Relaxed crystal structures

ScRu2Sn (Fm-3m), relaxed in r2SCAN:
{"group": "Fm-3m", "cell": {"a": 6.381}, "sites": [["Sc", "4a", 0, 0, 0], ["Sn", "4b", 0.5, 0.5, 0.5], ["Ru", "8c", 0.25, 0.25, 0.25]]}

Sc2RuSn (Fm-3m), relaxed in r2SCAN:
{"group": "Fm-3m", "cell": {"a": 6.741}, "sites": [["Ru", "4a", 0, 0, 0], ["Sn", "4b", 0.5, 0.5, 0.5], ["Sc", "8c", 0.25, 0.25, 0.25]]}

Sc4Rh3Sn (R-3m), relaxed in r2SCAN:
{"group": "R-3m", "cell": {"a": 4.642, "c": 23.243}, "sites": [["Sn", "3a", 0, 0, 0], ["Rh", "3b", 0, 0, 0.5], ["Rh", "6c", 0, 0, 0.2478], ["Sc", "6c", 0, 0, 0.1302], ["Sc", "6c", 0, 0, 0.3836]]}

Sc4Ir3Sn (P4/mmm), relaxed in r2SCAN:
{"group": "P4/mmm", "cell": {"a": 4.482, "c": 7.131}, "sites": [["Sn", "1a", 0, 0, 0], ["Ir", "1c", 0.5, 0.5, 0], ["Ir", "1b", 0, 0, 0.5], ["Ir", "1d", 0.5, 0.5, 0.5], ["Sc", "4i", 0, 0.5, 0.2674]]}

Sc4Ir3Sn (P4/mmm), relaxed in PBEsol:
{"group": "P4/mmm", "cell": {"a": 4.452, "c": 7.056}, "sites": [["Sn", "1a", 0, 0, 0], ["Ir", "1c", 0.5, 0.5, 0], ["Ir", "1b", 0, 0, 0.5], ["Ir", "1d", 0.5, 0.5, 0.5], ["Sc", "4i", 0, 0.5, 0.2668]]}

Sc4Rh3Sn (P4/mmm), relaxed in r2SCAN:
{"group": "P4/mmm", "cell": {"a": 4.522, "c": 7.053}, "sites": [["Sn", "1a", 0, 0, 0], ["Rh", "1c", 0.5, 0.5, 0], ["Rh", "1b", 0, 0, 0.5], ["Rh", "1d", 0.5, 0.5, 0.5], ["Sc", "4i", 0, 0.5, 0.2693]]}

Sc4Ru3Sn (P4/mmm), relaxed in PBEsol:
{"group": "P4/mmm", "cell": {"a": 4.536, "c": 6.698}, "sites": [["Sn", "1a", 0, 0, 0], ["Ru", "1c", 0.5, 0.5, 0], ["Ru", "1b", 0, 0, 0.5], ["Ru", "1d", 0.5, 0.5, 0.5], ["Sc", "4i", 0, 0.5, 0.2713]]}

Sc3Co4Sn (R-3m), relaxed in PBEsol:
{"group": "R-3m", "cell": {"a": 4.33, "c": 21.328}, "sites": [["Sn", "3a", 0, 0, 0], ["Sc", "3b", 0, 0, 0.5], ["Sc", "6c", 0, 0, 0.2518], ["Co", "6c", 0, 0, 0.1253], ["Co", "6c", 0, 0, 0.3761]]}

Sc5Ir4Sn (P4/m), relaxed in PBEsol:
{"group": "P4/m", "cell": {"a": 7.394, "c": 3.157}, "sites": [["Sn", "1a", 0, 0, 0], ["Ir", "4j", 0.3882, 0.2053, 0], ["Sc", "1d", 0.5, 0.5, 0.5], ["Sc", "4k", 0.1064, 0.3231, 0.5]]}

Sc4Pt3Sn (P4/mmm), relaxed in r2SCAN:
{"group": "P4/mmm", "cell": {"a": 4.66, "c": 6.947}, "sites": [["Sn", "1a", 0, 0, 0], ["Pt", "1c", 0.5, 0.5, 0], ["Pt", "1b", 0, 0, 0.5], ["Pt", "1d", 0.5, 0.5, 0.5], ["Sc", "4i", 0, 0.5, 0.2665]]}

Sc4Rh3Sn (P4/mmm), relaxed in r2SCAN:
{"group": "P4/mmm", "cell": {"a": 3.166, "c": 14.497}, "sites": [["Sn", "1a", 0, 0, 0], ["Rh", "1b", 0, 0, 0.5], ["Rh", "2g", 0, 0, 0.2711], ["Sc", "2h", 0.5, 0.5, 0.1588], ["Sc", "2h", 0.5, 0.5, 0.3865]]}

Sc4Rh3Sn (Amm2), relaxed in r2SCAN:
{"group": "Amm2", "cell": {"a": 4.511, "b": 3.272, "c": 20.054}, "sites": [["Sn", "2a", 0, 0, 0.091], ["Rh", "2b", 0.5, 0, 0.193], ["Rh", "2a", 0, 0, 0.3173], ["Rh", "2b", 0.5, 0, 0.4214], ["Sc", "2b", 0.5, 0, 0.5468], ["Sc", "2a", 0, 0, 0.71], ["Sc", "2b", 0.5, 0, 0.814], ["Sc", "2a", 0, 0, 0.9362]]}
